Relaxed point defects in RaY2Se4 (Pnma)

Each is one defect in a periodic cell, named by the atoms that it adds and removes. Nearby atoms may have rearranged, and its site needn't be the most stable one. Unless it was free, the lattice is the bulk crystal's, which may come from another functional.

Y in place of one Se atom (Ra12Se47Y25, charge +1, atomic moments summing to 1.4 μB), relaxed in r2SCAN:
84
Lattice="0 -12.6784 0 -12.9769 0 0 0 0 -15.2745" pbc="T T T"
Y -10.323 -11.629 -14.92
Se -4.739 -11.626 -14.947
Se -4.954 -7.419 -14.901
Se -4.953 -3.149 -14.901
Se -0.947 -11.624 -14.059
Se -1.175 -7.31 -14.139
Se -1.176 -3.259 -14.141
Y -7.557 -7.392 -13.728
Y -7.557 -3.174 -13.727
Y -7.2 -11.621 -13.591
Y -12.181 -5.285 -13.595
Y -12.322 -9.309 -13.453
Y -12.323 -1.264 -13.45
Se -10.325 -7.362 -12.821
Se -10.325 -3.206 -12.819
Ra -3.357 -9.497 -12.723
Ra -3.443 -5.287 -12.732
Ra -3.356 -1.075 -12.723
Se -6.84 -5.284 -11.955
Se -6.771 -9.428 -11.909
Se -6.772 -1.138 -11.91
Se -0.348 -5.284 -10.922
Se -0.351 -9.511 -10.849
Se -0.352 -1.057 -10.849
Ra -9.85 -9.518 -10.154
Ra -9.85 -1.048 -10.15
Ra -9.869 -5.284 -10.111
Se -3.82 -11.624 -10.037
Se -3.817 -7.379 -10.02
Se -3.817 -3.19 -10.02
Y -5.633 -9.488 -9.256
Y -5.685 -5.284 -9.273
Y -5.633 -1.082 -9.257
Y -1.065 -11.623 -9.087
Y -1.045 -7.368 -9.112
Y -1.044 -3.2 -9.111
Se -7.534 -11.623 -8.834
Se -7.566 -7.401 -8.783
Se -7.566 -3.167 -8.783
Se -11.399 -11.622 -7.993
Se -11.395 -7.392 -7.978
Se -11.395 -3.176 -7.979
Se -1.612 -9.498 -7.229
Se -1.581 -5.285 -7.208
Se -1.611 -1.07 -7.228
Se -5.393 -9.502 -6.452
Se -5.395 -5.285 -6.461
Se -5.393 -1.067 -6.453
Y -7.257 -11.624 -6.058
Y -11.966 -9.503 -6.122
Y -11.927 -5.284 -6.075
Y -11.967 -1.064 -6.123
Y -7.295 -7.378 -5.98
Y -7.295 -3.191 -5.98
Se -9.145 -9.489 -5.338
Se -9.144 -1.078 -5.339
Se -9.145 -5.284 -5.193
Ra -3.111 -11.623 -5.082
Ra -3.119 -7.391 -5.074
Ra -3.118 -3.177 -5.075
Se -12.649 -11.623 -4.303
Se -12.628 -7.416 -4.289
Se -12.626 -3.152 -4.288
Se -6.154 -11.624 -3.326
Se -6.183 -7.414 -3.285
Se -6.182 -3.159 -3.286
Ra -9.537 -11.622 -2.924
Ra -9.591 -7.415 -2.498
Ra -9.592 -3.151 -2.498
Se -2.656 -9.503 -2.365
Se -2.665 -5.287 -2.363
Se -2.655 -1.069 -2.37
Y -0.831 -11.628 -1.616
Y -0.802 -7.391 -1.65
Y -0.805 -3.188 -1.649
Y -5.461 -9.526 -1.516
Y -5.475 -5.286 -1.506
Y -5.46 -1.046 -1.517
Se -11.848 -9.553 -1.065
Se -11.877 -5.286 -1.137
Se -11.849 -1.02 -1.066
Se -8.099 -5.283 -0.353
Se -8.117 -9.649 -0.305
Se -8.116 -0.921 -0.307

Y in place of one Se atom (Ra12Se47Y25, charge +3, atomic moments summing to 1.1 μB), relaxed in r2SCAN:
84
Lattice="0 -12.6784 0 -12.9769 0 0 0 0 -15.2745" pbc="T T T"
Se -4.63 -11.627 -14.953
Y -10.514 -11.564 -14.944
Se -4.97 -7.443 -14.896
Se -4.959 -3.135 -14.898
Se -1.21 -7.265 -14.173
Se -1.194 -3.279 -14.167
Se -0.701 -11.62 -14.044
Y -7.024 -11.641 -13.67
Y -7.546 -7.385 -13.7
Y -7.539 -3.185 -13.708
Y -12.164 -5.28 -13.591
Y -12.356 -9.15 -13.452
Y -12.331 -1.403 -13.46
Se -10.312 -7.358 -12.8
Se -10.306 -3.208 -12.8
Ra -3.329 -9.486 -12.696
Ra -3.471 -5.283 -12.716
Ra -3.319 -1.085 -12.694
Se -6.803 -9.493 -11.924
Se -6.843 -5.286 -11.939
Se -6.788 -1.094 -11.918
Se -0.3 -9.52 -10.868
Se -0.342 -5.285 -10.944
Se -0.292 -1.047 -10.876
Se -3.806 -11.626 -10.058
Ra -9.862 -5.286 -10.074
Ra -9.842 -9.482 -10.046
Se -3.812 -7.393 -10.033
Se -3.809 -3.181 -10.03
Ra -9.835 -1.089 -10.045
Y -5.62 -9.498 -9.251
Y -5.66 -5.287 -9.255
Y -5.615 -1.077 -9.247
Y -1.059 -11.624 -9.089
Y -1.041 -7.364 -9.121
Y -1.038 -3.204 -9.124
Se -7.529 -11.626 -8.843
Se -7.546 -7.404 -8.791
Se -7.544 -3.172 -8.79
Se -11.402 -11.623 -7.985
Se -11.401 -7.393 -7.965
Se -11.4 -3.177 -7.966
Se -1.613 -9.5 -7.252
Se -1.613 -1.07 -7.254
Se -1.58 -5.283 -7.229
Se -5.402 -9.505 -6.452
Se -5.407 -5.288 -6.446
Se -5.402 -1.069 -6.448
Y -7.261 -11.625 -6.069
Y -11.982 -9.507 -6.11
Y -11.934 -5.284 -6.068
Y -11.983 -1.062 -6.114
Y -7.311 -7.383 -5.985
Y -7.309 -3.194 -5.985
Se -9.155 -1.078 -5.355
Se -9.156 -9.498 -5.344
Se -9.154 -5.287 -5.19
Ra -3.122 -11.625 -5.116
Ra -3.131 -7.395 -5.11
Ra -3.13 -3.174 -5.11
Se -12.672 -11.625 -4.285
Se -12.646 -7.416 -4.291
Se -12.639 -3.148 -4.286
Se -6.163 -11.626 -3.307
Se -6.211 -7.422 -3.268
Se -6.209 -3.156 -3.27
Ra -9.536 -11.644 -2.95
Ra -9.598 -7.414 -2.511
Ra -9.593 -3.159 -2.507
Se -2.667 -9.501 -2.363
Se -2.689 -5.278 -2.376
Se -2.662 -1.068 -2.362
Y -0.831 -7.35 -1.695
Y -0.826 -3.214 -1.695
Y -0.882 -11.626 -1.644
Y -5.446 -9.507 -1.547
Y -5.498 -5.287 -1.496
Y -5.454 -1.068 -1.542
Se -11.855 -9.532 -1.09
Se -11.888 -5.282 -1.137
Se -11.82 -1.004 -1.071
Se -8.113 -5.288 -0.328
Se -8.185 -9.727 -0.223
Se -8.165 -0.857 -0.23

Y in place of one Se atom (Ra12Se47Y25, charge +5), loosely relaxed in r2SCAN:
84
Lattice="0 -12.6784 0 -12.9769 0 0 0 0 -15.2745" pbc="T T T"
Se -4.863 -11.622 -14.943
Se -4.878 -7.381 -14.948
Se -4.878 -3.187 -14.948
Se -1.102 -11.621 -14.015
Se -1.083 -7.42 -14.036
Se -1.085 -3.148 -14.035
Y -7.487 -11.622 -13.798
Y -7.484 -7.381 -13.778
Y -7.484 -3.186 -13.779
Y -12.151 -9.511 -13.678
Y -12.153 -1.057 -13.681
Y -12.166 -5.284 -13.626
Se -10.296 -11.625 -12.965
Se -10.3 -7.387 -12.988
Se -10.3 -3.181 -12.988
Ra -3.415 -9.492 -12.792
Ra -3.382 -5.285 -12.779
Ra -3.414 -1.078 -12.793
Se -6.83 -9.525 -11.965
Se -6.807 -5.283 -11.978
Se -6.83 -1.041 -11.964
Se -0.254 -9.598 -10.893
Se -0.284 -5.284 -10.943
Se -0.257 -0.971 -10.895
Ra -9.827 -9.391 -10.442
Ra -9.827 -1.178 -10.438
Ra -9.846 -5.286 -10.239
Se -4.036 -11.624 -10.081
Se -3.826 -7.41 -10.036
Se -3.826 -3.158 -10.036
Y -1.397 -11.624 -9.317
Y -5.721 -9.38 -9.346
Y -5.682 -5.283 -9.344
Y -5.724 -1.188 -9.347
Y -1.039 -7.387 -9.223
Y -1.039 -3.183 -9.223
Se -7.615 -7.378 -8.801
Se -7.616 -3.191 -8.801
Se -8.011 -11.623 -8.569
Se -11.352 -7.472 -8.009
Se -11.35 -3.098 -8.012
Se -1.539 -9.547 -7.318
Se -1.56 -5.286 -7.328
Se -1.54 -1.023 -7.318
Y -10.097 -11.62 -6.715
Se -5.347 -9.474 -6.548
Se -5.401 -5.285 -6.527
Se -5.342 -1.093 -6.549
Y -11.912 -5.283 -6.217
Y -7.282 -7.32 -5.997
Y -7.281 -3.248 -5.998
Y -12.2 -9.02 -5.91
Y -12.2 -1.549 -5.914
Y -6.886 -11.627 -5.839
Se -9.185 -9.541 -5.299
Se -9.181 -1.022 -5.301
Se -9.167 -5.282 -5.232
Ra -3.011 -11.622 -5.116
Ra -3.159 -7.351 -5.112
Ra -3.159 -3.219 -5.115
Se -12.299 -11.624 -4.926
Se -12.745 -7.12 -4.205
Se -12.746 -3.447 -4.205
Se -6.137 -11.623 -3.253
Se -6.218 -7.425 -3.346
Se -6.217 -3.143 -3.346
Se -2.654 -9.52 -2.487
Se -2.653 -1.048 -2.49
Ra -9.6 -11.621 -2.376
Ra -9.639 -7.367 -2.415
Se -2.738 -5.283 -2.391
Ra -9.639 -3.198 -2.417
Y -5.503 -5.284 -1.566
Y -0.985 -11.624 -1.458
Y -5.436 -9.475 -1.514
Y -0.944 -7.375 -1.545
Y -0.942 -3.192 -1.544
Y -5.436 -1.092 -1.513
Se -12.006 -9.554 -1.252
Se -12.004 -1.014 -1.255
Se -11.976 -5.284 -1.133
Se -8.059 -9.499 -0.372
Se -8.09 -5.283 -0.362
Se -8.06 -1.068 -0.373

Y in place of one Se atom (Ra12Se47Y25, charge +2, atomic moments summing to 0.6 μB), loosely relaxed in r2SCAN:
84
Lattice="0 -12.6784 0 -12.9769 0 0 0 0 -15.2745" pbc="T T T"
Se -4.7 -11.625 -14.965
Y -10.275 -11.613 -14.908
Se -4.962 -7.426 -14.903
Se -4.962 -3.143 -14.905
Se -1.187 -7.299 -14.153
Se -1.186 -3.271 -14.154
Se -0.951 -11.627 -14.044
Y -7.554 -7.381 -13.72
Y -7.555 -3.183 -13.722
Y -7.122 -11.629 -13.605
Y -12.169 -5.288 -13.595
Y -12.369 -9.279 -13.462
Y -12.377 -1.296 -13.444
Se -10.331 -7.392 -12.825
Se -10.334 -3.18 -12.826
Ra -3.366 -9.492 -12.717
Ra -3.457 -5.287 -12.733
Ra -3.369 -1.08 -12.716
Se -6.788 -9.44 -11.911
Se -6.847 -5.282 -11.95
Se -6.783 -1.132 -11.909
Se -0.325 -9.52 -10.855
Se -0.344 -5.284 -10.934
Se -0.332 -1.051 -10.851
Ra -9.843 -9.499 -10.099
Ra -9.868 -5.284 -10.105
Ra -9.84 -1.067 -10.105
Se -3.819 -11.624 -10.046
Se -3.814 -7.382 -10.026
Se -3.814 -3.189 -10.025
Y -5.627 -9.489 -9.253
Y -5.676 -5.285 -9.266
Y -5.626 -1.081 -9.25
Y -1.073 -11.621 -9.081
Y -1.044 -7.366 -9.116
Y -1.045 -3.207 -9.11
Se -7.532 -11.623 -8.838
Se -7.561 -7.399 -8.786
Se -7.561 -3.169 -8.785
Se -11.405 -11.623 -7.992
Se -11.396 -7.392 -7.971
Se -11.396 -3.176 -7.972
Se -1.612 -9.495 -7.235
Se -1.577 -5.287 -7.211
Se -1.612 -1.072 -7.234
Se -5.396 -9.503 -6.453
Se -5.399 -5.286 -6.458
Se -5.397 -1.066 -6.45
Y -7.257 -11.623 -6.064
Y -11.972 -9.507 -6.116
Y -11.926 -5.284 -6.067
Y -11.972 -1.061 -6.117
Y -7.298 -7.378 -5.982
Y -7.298 -3.192 -5.98
Se -9.148 -9.488 -5.352
Se -9.147 -1.08 -5.353
Se -9.146 -5.285 -5.189
Ra -3.112 -11.623 -5.089
Ra -3.126 -7.391 -5.085
Ra -3.126 -3.178 -5.087
Se -12.66 -11.624 -4.293
Se -12.629 -7.421 -4.284
Se -12.627 -3.148 -4.282
Se -6.154 -11.622 -3.326
Se -6.192 -7.414 -3.281
Se -6.189 -3.158 -3.281
Ra -9.538 -11.624 -2.965
Ra -9.592 -7.417 -2.505
Ra -9.59 -3.147 -2.503
Se -2.648 -9.499 -2.365
Se -2.669 -5.286 -2.36
Se -2.646 -1.074 -2.371
Y -0.808 -7.374 -1.669
Y -0.81 -3.204 -1.671
Y -0.847 -11.628 -1.613
Y -5.444 -9.519 -1.535
Y -5.486 -5.285 -1.505
Y -5.447 -1.049 -1.535
Se -11.878 -5.286 -1.137
Se -11.838 -9.574 -1.047
Se -11.823 -0.993 -1.037
Se -8.118 -9.663 -0.289
Se -8.11 -5.282 -0.348
Se -8.114 -0.896 -0.292

Y in place of one Se atom (Ra12Se47Y25, charge +4, atomic moments summing to 0.4 μB), loosely relaxed in r2SCAN:
84
Lattice="0 -12.6784 0 -12.9769 0 0 0 0 -15.2745" pbc="T T T"
Y -10.323 -11.623 -15.058
Se -4.612 -11.624 -14.96
Se -4.981 -7.444 -14.9
Se -4.98 -3.127 -14.9
Se -1.195 -7.294 -14.156
Se -1.194 -3.274 -14.159
Se -0.811 -11.624 -14.018
Y -6.986 -11.624 -13.651
Y -7.547 -7.375 -13.695
Y -7.547 -3.194 -13.694
Y -12.147 -5.285 -13.586
Y -12.407 -9.195 -13.445
Y -12.405 -1.374 -13.446
Se -10.335 -7.428 -12.825
Se -10.334 -3.142 -12.824
Ra -3.351 -9.481 -12.681
Ra -3.487 -5.285 -12.716
Ra -3.35 -1.089 -12.681
Se -6.806 -9.477 -11.918
Se -6.866 -5.285 -11.934
Se -6.802 -1.093 -11.917
Se -0.332 -5.285 -10.95
Se -0.297 -9.52 -10.863
Se -0.297 -1.049 -10.864
Se -3.815 -11.624 -10.061
Ra -9.868 -5.285 -10.07
Ra -9.836 -9.477 -9.997
Se -3.808 -7.387 -10.028
Se -3.808 -3.183 -10.028
Ra -9.835 -1.091 -9.999
Y -5.614 -9.489 -9.242
Y -5.653 -5.285 -9.245
Y -5.613 -1.08 -9.242
Y -1.077 -11.624 -9.084
Y -1.042 -7.355 -9.114
Y -1.041 -3.214 -9.114
Se -7.52 -11.624 -8.857
Se -7.542 -7.391 -8.789
Se -7.543 -3.178 -8.789
Se -11.423 -11.624 -7.974
Se -11.406 -7.383 -7.953
Se -11.405 -3.186 -7.952
Se -1.625 -9.497 -7.256
Se -1.625 -1.073 -7.255
Se -1.582 -5.285 -7.216
Se -5.397 -9.496 -6.447
Se -5.405 -5.285 -6.441
Se -5.398 -1.073 -6.447
Y -7.238 -11.624 -6.099
Y -12.002 -9.503 -6.114
Y -11.934 -5.285 -6.056
Y -12.001 -1.065 -6.114
Y -7.307 -7.374 -5.987
Y -7.307 -3.195 -5.987
Se -9.159 -9.49 -5.407
Se -9.157 -1.078 -5.405
Se -9.154 -5.284 -5.182
Ra -3.121 -11.624 -5.118
Ra -3.135 -7.393 -5.114
Ra -3.135 -3.175 -5.114
Se -12.676 -11.623 -4.271
Se -12.636 -7.427 -4.268
Se -12.635 -3.142 -4.268
Se -6.158 -11.625 -3.317
Se -6.211 -7.424 -3.268
Se -6.212 -3.145 -3.267
Ra -9.533 -11.621 -3.067
Ra -9.586 -7.411 -2.525
Ra -9.586 -3.155 -2.524
Se -2.639 -9.494 -2.366
Se -2.698 -5.285 -2.367
Se -2.639 -1.076 -2.366
Y -0.836 -7.328 -1.705
Y -0.835 -3.242 -1.706
Y -0.884 -11.624 -1.626
Y -5.415 -9.506 -1.563
Y -5.415 -1.063 -1.561
Y -5.522 -5.285 -1.493
Se -11.882 -5.286 -1.134
Se -11.791 -9.582 -1.031
Se -11.789 -0.988 -1.032
Se -8.137 -5.284 -0.321
Se -8.163 -9.741 -0.237
Se -8.163 -0.83 -0.234

Y in place of one Ra atom (Ra11Se48Y25, charge +1), relaxed in r2SCAN:
84
Lattice="0 -12.6784 0 -12.9769 0 0 0 0 -15.2745" pbc="T T T"
Se -4.918 -11.622 -14.908
Se -4.907 -7.395 -14.914
Se -4.907 -3.171 -14.914
Se -1.061 -11.621 -14.151
Se -1.064 -7.388 -14.092
Se -1.063 -3.175 -14.093
Y -7.538 -11.621 -13.78
Y -7.513 -7.377 -13.751
Y -7.514 -3.186 -13.751
Y -12.131 -9.511 -13.675
Y -12.132 -1.05 -13.674
Y -12.137 -5.28 -13.632
Se -10.311 -11.621 -12.852
Se -10.299 -7.392 -12.861
Se -10.3 -3.171 -12.858
Ra -3.347 -9.507 -12.825
Ra -3.377 -5.283 -12.779
Ra -3.347 -1.06 -12.824
Se -6.784 -9.525 -11.98
Se -6.784 -1.038 -11.98
Se -6.814 -5.28 -11.931
Se -0.317 -9.465 -10.979
Se -0.319 -1.1 -10.979
Se -0.338 -5.282 -10.94
Ra -9.859 -9.488 -10.171
Ra -9.86 -1.076 -10.171
Ra -9.885 -5.283 -10.141
Se -3.835 -7.42 -10.048
Se -3.835 -3.146 -10.047
Se -3.789 -11.622 -9.743
Y -5.778 -9.434 -9.359
Y -5.777 -1.131 -9.359
Y -0.771 -11.621 -9.292
Y -5.646 -5.283 -9.278
Y -1.053 -7.367 -9.172
Y -1.052 -3.197 -9.172
Se -7.575 -11.622 -8.79
Se -7.585 -7.372 -8.753
Se -7.584 -3.193 -8.752
Se -11.298 -11.621 -7.985
Se -11.434 -7.413 -7.993
Se -11.434 -3.15 -7.993
Se -1.561 -9.607 -7.282
Se -1.631 -5.282 -7.267
Se -1.562 -0.958 -7.281
Y -3.497 -11.622 -6.936
Se -5.371 -9.58 -6.498
Se -5.376 -5.283 -6.457
Se -5.371 -0.985 -6.496
Y -11.902 -9.52 -6.053
Y -11.99 -5.283 -6.111
Y -11.902 -1.044 -6.053
Y -7.377 -11.621 -5.927
Y -7.306 -7.342 -5.939
Y -7.307 -3.224 -5.94
Se -9.132 -9.469 -5.236
Se -9.168 -5.283 -5.249
Se -9.132 -1.094 -5.236
Ra -3.093 -7.5 -5.051
Ra -3.093 -3.066 -5.051
Se -12.583 -11.621 -4.329
Se -12.663 -7.402 -4.329
Se -12.662 -3.164 -4.329
Se -6.257 -11.623 -3.304
Se -6.169 -7.405 -3.323
Se -6.169 -3.163 -3.323
Ra -9.627 -11.62 -2.483
Ra -9.625 -7.395 -2.489
Ra -9.624 -3.167 -2.49
Se -2.672 -5.284 -2.421
Se -2.69 -9.473 -2.32
Se -2.69 -1.093 -2.322
Y -0.906 -11.623 -1.762
Y -5.465 -9.535 -1.554
Y -0.844 -7.406 -1.632
Y -0.844 -3.161 -1.633
Y -5.465 -1.031 -1.554
Y -5.442 -5.282 -1.531
Se -11.916 -9.51 -1.187
Se -11.902 -5.284 -1.159
Se -11.916 -1.057 -1.186
Se -8.072 -5.281 -0.364
Se -8.089 -9.491 -0.343
Se -8.09 -1.073 -0.342
